Relaxed surfaces of GaLiAg2Al2O6 (R-3m)

Miller indices refer to the conventional cell with roughly a = 2.9 Å, c = 51.0 Å. A slab's termination, or an adsorbate's site, needn't be the most stable one. Unless it was free, the lattice is the bulk crystal's, which may come from another functional.

A (01-18) slab (10 Ag, 10 Al, 5 Ga, 5 Li and 30 O atoms), relaxed in r2SCAN:
60
Lattice="2.8876 0 0 0 18.3513 0 0 0 25.9841" pbc="T T F"
O 0 8.573 7.449
O 0 15.176 7.724
Ag 0 10.644 7.875
Al 1.444 7.575 7.976
O 0 6.243 8.247
Ga 1.444 14.084 8.242
Li 1.444 4.687 8.437
O 0 12.706 8.48
Ag 0 17.136 8.509
O 0 3.13 8.723
Al 1.444 2.057 9.161
O 0 0.753 9.353
O 1.444 7.713 9.811
Al 0 6.516 10.144
O 1.444 14.211 10.183
Ag 1.444 9.736 10.328
O 1.444 5.273 10.519
Ga 0 12.936 10.545
Li 0 3.796 10.765
Ag 1.444 16.179 10.913
O 1.444 2.21 10.996
O 1.444 11.707 10.982
Al 0 0.946 11.308
O 1.444 18.132 11.682
O 0 6.777 12.024
Al 1.444 5.606 12.413
O 0 13.24 12.557
Ag 0 8.77 12.705
O 0 4.36 12.782
Li 1.444 2.815 12.992
Ga 1.444 11.99 12.992
O 0 1.269 13.202
Ag 0 15.21 13.279
O 0 10.74 13.427
Al 1.444 0.023 13.572
O 0 17.204 13.96
O 1.444 5.849 14.302
Al 0 4.683 14.676
O 1.444 3.42 14.989
O 1.444 12.274 15.002
Ag 1.444 7.802 15.071
Li 0 1.833 15.219
Ga 0 11.045 15.439
O 1.444 0.357 15.465
Ag 1.444 14.245 15.656
O 1.444 9.77 15.801
Al 0 17.464 15.84
O 1.444 16.268 16.173
O 0 4.876 16.631
Al 1.444 3.573 16.823
O 0 2.499 17.261
Li 1.444 0.942 17.547
Ag 0 6.845 17.475
O 0 11.274 17.504
Ga 1.444 9.897 17.742
O 0 17.738 17.737
Al 1.444 16.405 18.008
Ag 0 13.337 18.109
O 0 8.805 18.26
O 0 15.408 18.535

A (01-18) slab (10 Ag, 10 Al, 5 Ga, 5 Li and 30 O atoms), relaxed in r2SCAN with the first 23 atoms held:
60
Lattice="2.8876 0 0 0 18.3513 0 0 0 25.7497" pbc="T T F"
O 1.444 1.563 11.062
O 0 8.61 11.127
Al 1.444 7.427 11.56
Ag 0 10.578 11.895
O 0 15.076 11.86
O 0 6.187 11.971
Li 1.444 4.632 12.26
Ga 1.444 13.808 12.26
O 0 3.077 12.548
Ag 0 17.037 12.624
O 0 12.539 12.66
Al 1.444 1.837 12.959
O 0 0.654 13.392
O 1.444 7.701 13.457
Al 0 6.519 13.89
Ag 1.444 9.67 14.224
O 1.444 14.167 14.189
O 1.444 5.278 14.301
Li 0 3.723 14.589
Ga 0 12.899 14.589
O 1.444 2.168 14.878
O 1.444 11.631 14.989
Ag 1.444 16.128 14.954
O 0 16.985 6.987
Ag 0 12.402 7.439
O 0 7.71 7.503
Ga 1.444 15.916 7.53
Li 1.444 6.412 7.554
Ag 0 0.557 7.824
O 0 14.549 7.768
O 0 4.789 7.996
Al 1.444 3.78 8.478
O 0 2.457 8.718
O 1.444 9.578 8.951
Al 0 8.4 9.167
O 1.444 16.025 9.479
Ag 1.444 11.47 9.591
O 1.444 7.084 9.717
Ga 0 14.757 9.845
Li 0 5.711 9.885
O 1.444 13.489 10.247
Ag 1.444 17.988 10.246
O 1.444 3.954 10.312
Al 0 2.736 10.644
Al 0 0.92 15.232
O 1.444 18.101 15.602
O 0 6.821 15.794
Al 1.444 5.691 16.138
O 0 4.41 16.645
Ag 0 8.796 16.696
O 0 13.183 16.671
Li 1.444 2.644 16.825
Ga 1.444 11.812 16.928
O 0 1.241 17.136
Ag 0 15.199 17.386
Al 1.444 18.23 17.428
O 0 10.743 17.488
O 0 17.251 17.95
O 1.444 5.999 18.127
Al 0 5.036 18.349

A (01-15) slab (20 Ag, 20 Al, 10 Ga, 10 Li and 60 O atoms), relaxed in r2SCAN:
120
Lattice="5.7752 0 0 1.4438 17.5974 0 0 0 26.5478" pbc="T T F"
Li 4.331 7.067 7.527
O 1.444 17.11 7.628
O 4.331 17.109 7.627
O 2.944 5.821 7.87
O 5.719 5.821 7.871
Ag 2.885 1.542 8.196
Ag 5.778 1.542 8.197
O 1.443 10.58 8.162
O 4.331 10.558 8.162
Ga 2.888 16.109 8.296
Ga 5.775 16.109 8.295
Al 1.444 4.922 8.404
Ag 1.444 12.679 8.355
Ag 4.331 12.666 8.351
Al 4.331 4.776 8.466
O 1.444 14.777 8.718
O 4.331 14.773 8.717
O 2.878 3.57 8.822
O 5.785 3.57 8.822
Al 2.874 9.663 8.824
Al 5.788 9.663 8.824
O 4.331 8.328 9.175
O 1.443 8.381 9.271
Li 2.831 6.876 9.653
Li 5.831 6.876 9.652
O 4.331 5.243 10.246
O 1.444 5.283 10.215
O 2.888 16.49 10.205
O 5.775 16.488 10.204
O 2.905 10 10.62
O 5.757 9.999 10.62
Ag 1.444 0.938 10.703
Ag 4.331 0.932 10.705
Al 2.883 4.065 10.712
Al 5.779 4.065 10.712
Ga 1.444 15.276 10.734
Ga 4.331 15.273 10.731
Ag 2.891 12.072 10.906
Ag 5.771 12.072 10.907
Al 4.331 8.842 11.115
Al 1.444 8.855 11.115
O 1.444 2.965 11.251
O 4.331 2.951 11.254
O 2.887 14.106 11.319
O 5.776 14.106 11.319
O 2.892 7.666 11.61
O 5.771 7.666 11.613
Li 1.441 6.143 12.088
Li 4.334 6.139 12.075
O 2.885 4.639 12.559
O 5.778 4.641 12.556
O 1.444 15.827 12.689
O 4.331 15.825 12.688
O 1.445 9.34 12.928
O 4.33 9.337 12.933
Al 1.443 3.461 13.083
Al 4.333 3.458 13.079
Ag 2.887 0.275 13.168
Ag 5.775 0.277 13.167
Ga 2.888 14.636 13.274
Ga 5.775 14.636 13.274
Ag 1.444 11.4 13.38
Ag 4.331 11.397 13.381
Al 2.889 8.214 13.465
Al 5.774 8.217 13.469
O 2.887 2.335 13.619
O 5.776 2.338 13.615
O 1.444 13.447 13.86
O 4.331 13.445 13.859
O 1.446 7.036 13.989
O 4.329 7.033 13.992
Li 2.89 5.531 14.46
Li 5.773 5.536 14.473
O 1.44 4.009 14.937
O 4.336 4.008 14.935
O 2.888 15.166 15.229
O 5.774 15.166 15.228
O 2.887 8.709 15.297
O 5.776 8.723 15.293
Al 2.888 2.82 15.433
Al 5.775 2.833 15.433
Ag 2.884 17.2 15.642
Ag 5.779 17.2 15.641
Al 1.448 7.61 15.836
Al 4.327 7.609 15.836
Ag 2.887 10.737 15.845
Ag 5.775 10.743 15.843
Ga 1.444 13.999 15.816
Ga 4.331 13.996 15.814
O 1.427 1.675 15.928
O 4.349 1.675 15.928
O 2.887 6.392 16.333
O 5.776 6.432 16.302
O 2.887 12.782 16.343
O 5.776 12.784 16.343
Li 1.5 4.799 16.895
Li 4.275 4.798 16.896
O 2.888 3.293 17.277
O 5.775 3.347 17.373
Al 1.457 2.012 17.724
Al 4.318 2.012 17.724
O 1.454 8.104 17.726
O 4.322 8.104 17.726
O 1.444 14.499 17.831
O 4.331 14.495 17.83
Al 2.888 6.753 18.144
Al 5.775 6.898 18.082
Ag 1.444 16.606 18.196
Ag 4.332 16.593 18.193
Ga 2.887 13.163 18.252
Ga 5.776 13.163 18.253
O 2.888 1.095 18.386
O 5.775 1.117 18.386
Ag 1.447 10.133 18.351
Ag 4.329 10.133 18.351
O 1.387 5.854 18.677
O 4.388 5.854 18.677
O 1.444 12.163 18.921
O 4.331 12.162 18.92
Li 5.775 4.608 19.02

A (0 1 -1 11) slab (10 Ag, 10 Al, 5 Ga, 5 Li and 30 O atoms), relaxed in r2SCAN with the first 23 atoms held:
60
Lattice="2.8876 0 0 1.4438 19.4004 0 0 0 25.7135" pbc="T T F"
Al 2.888 2.513 10.897
Ag 2.888 13.107 10.904
O 1.444 1.232 11.156
Li 1.444 19.054 11.256
O 2.888 17.476 11.355
Ag 1.444 5.601 11.608
Al 1.444 16.195 11.614
O 2.888 14.969 11.902
O 1.444 10.07 12.113
Ga 2.888 8.763 12.358
O 1.444 7.456 12.602
O 2.888 2.557 12.813
Al 1.444 1.331 13.101
Ag 1.444 11.925 13.107
O 2.888 0.05 13.36
Li 2.888 17.872 13.459
O 1.444 16.294 13.559
Ag 2.888 4.419 13.811
Al 2.888 15.013 13.818
O 1.444 13.787 14.106
O 2.888 8.888 14.316
Ga 1.444 7.581 14.561
O 2.888 6.274 14.806
Ag 1.447 8.024 7.263
O 1.443 12.562 7.516
Ga 2.887 11.434 7.932
O 1.443 10.055 7.986
O 2.888 4.821 8.411
Ag 1.444 14.362 8.577
Al 1.444 3.751 8.843
O 2.888 2.432 8.97
Li 1.443 0.776 9.089
O 1.444 18.614 9.189
Ag 2.889 6.731 9.301
Al 2.888 17.489 9.531
O 1.444 16.192 9.619
O 2.887 11.272 9.869
Ga 1.444 9.968 10.075
O 2.888 8.645 10.295
O 1.444 3.741 10.672
O 1.444 1.424 15
Al 2.888 0.186 15.306
Ag 2.888 10.721 15.325
O 2.888 18.276 15.408
Li 1.444 16.741 15.609
O 2.888 15.137 15.727
Al 1.444 13.881 15.989
Ag 1.444 3.166 16.185
O 2.888 12.626 16.156
O 1.444 7.587 16.674
Ga 2.888 6.184 16.75
O 1.444 5.048 17.135
O 2.888 0.159 17.154
Al 2.888 18.348 17.284
Ag 1.444 9.517 17.612
O 1.444 17.149 17.627
Li 2.887 15.695 17.804
O 1.444 13.885 17.89
Al 2.888 12.565 17.989
O 1.444 11.472 18.369

A (0 1 -1 14) slab (10 Ag, 10 Al, 5 Ga, 5 Li and 30 O atoms), relaxed in r2SCAN:
60
Lattice="2.8876 0 0 0 20.7 0 0 0 24.6279" pbc="T T F"
Ag 0 16.622 7.352
O 1.444 13.727 7.831
O 0 5.876 8.111
O 1.444 11.182 8.111
Ga 0 12.44 8.149
O 0 0.329 8.251
Li 1.444 1.926 8.31
O 0 18.585 8.316
O 0 3.439 8.446
Al 1.444 4.816 8.447
Al 1.444 19.891 8.437
Ag 0 7.775 9.025
Ag 1.444 15.247 9.224
Ga 1.444 10.824 10.063
O 0 12.205 10.097
O 0 9.521 10.233
Al 0 3.34 10.348
O 1.444 4.577 10.277
Al 0 18.301 10.269
O 1.444 19.599 10.252
Li 0 0.553 10.368
O 1.444 17.056 10.351
O 1.444 2.027 10.453
Ag 1.444 6.456 11.263
Ag 0 13.861 11.325
O 1.444 10.712 12.125
O 0 3.172 12.24
O 0 18.193 12.17
Ga 0 9.421 12.314
Al 1.444 16.89 12.264
Li 1.444 19.771 12.314
Al 1.444 1.953 12.364
O 0 15.671 12.388
O 0 0.65 12.458
O 1.444 8.13 12.503
Ag 0 4.981 13.303
Ag 1.444 12.387 13.365
O 1.444 16.815 14.175
O 1.444 1.786 14.276
Al 0 15.503 14.28
Li 0 18.29 14.26
Al 0 0.541 14.359
O 0 9.322 14.395
O 1.444 14.265 14.351
O 1.444 19.944 14.376
O 0 6.638 14.531
Ga 1.444 8.018 14.565
Ag 1.444 3.595 15.404
Ag 0 11.067 15.603
Al 1.444 14.027 16.181
O 0 15.404 16.182
Al 1.444 19.652 16.191
O 0 0.258 16.312
Li 1.444 16.917 16.318
O 0 18.514 16.377
Ga 0 6.403 16.479
O 1.444 7.661 16.517
O 0 12.967 16.517
O 1.444 5.116 16.797
Ag 0 2.221 17.276
